Relaxed point defects in TiWN2 (Imm2)

Each is one defect in a periodic cell, named by the atoms that it adds and removes. Nearby atoms may have rearranged, and its site needn't be the most stable one. Unless it was free, the lattice is the bulk crystal's, which may come from another functional.

O in place of one N atom (N31OTi16W16), relaxed in r2SCAN:
64
Lattice="-5.6839 -5.5676 4.9489 -5.6839 5.5676 4.9489 -5.6839 5.5676 -4.9489" pbc="T T T"
N -5.68 4.202 -3.316
Ti -7.102 2.783 -2.472
Ti -4.259 2.783 -2.472
W -7.116 5.553 -2.5
N -9.947 4.161 -0.85
N -9.952 1.412 -0.837
N -7.104 1.413 -0.843
N -4.256 1.413 -0.842
N -7.108 4.16 -0.846
N -4.252 4.16 -0.846
N -9.943 6.981 -0.845
N -9.945 9.728 -0.845
Ti -8.525 0.002 0.003
Ti -5.68 0.003 0.001
Ti -2.835 0.002 0.003
W -8.526 2.786 -0.037
W -5.68 2.784 -0.038
Ti -11.364 5.573 0.002
Ti -8.524 5.57 0.002
N -8.52 -1.372 1.632
N -5.68 -1.371 1.626
N -2.84 -1.372 1.632
O -11.364 1.387 1.632
N -8.532 1.374 1.633
N -5.68 1.374 1.631
N -2.827 1.374 1.633
N -11.364 4.19 1.629
N -8.522 4.196 1.632
N -5.68 4.196 1.628
N -11.364 6.943 1.631
N -8.52 6.943 1.629
W -9.927 -0.015 2.448
W -7.101 0.002 2.435
W -4.26 0.002 2.435
W -12.785 5.571 2.437
W -9.942 5.571 2.437
W -7.1 5.57 2.436
Ti -4.26 -2.782 2.472
Ti -12.799 2.805 2.483
Ti -9.928 2.805 2.482
Ti -7.099 2.785 2.475
Ti -4.261 2.785 2.475
N -7.092 -4.155 4.112
N -7.097 -1.407 4.099
N -12.782 1.412 4.093
N -9.946 1.412 4.093
N -7.101 1.414 4.104
N -12.788 4.159 4.105
N -9.94 4.159 4.105
N -7.099 4.161 4.104
W -8.518 -2.782 4.912
W -5.68 -2.763 4.889
Ti -11.364 0 4.947
W -14.206 2.784 4.91
W -11.364 2.785 4.906
W -8.522 2.784 4.909
W -5.68 2.784 4.912
Ti -5.68 5.551 4.937
Ti -8.52 0.003 4.951
N -8.522 -1.371 6.581
N -11.364 1.375 6.574
N -8.524 1.375 6.578
W -9.944 0.002 7.384
Ti -12.784 2.786 7.421
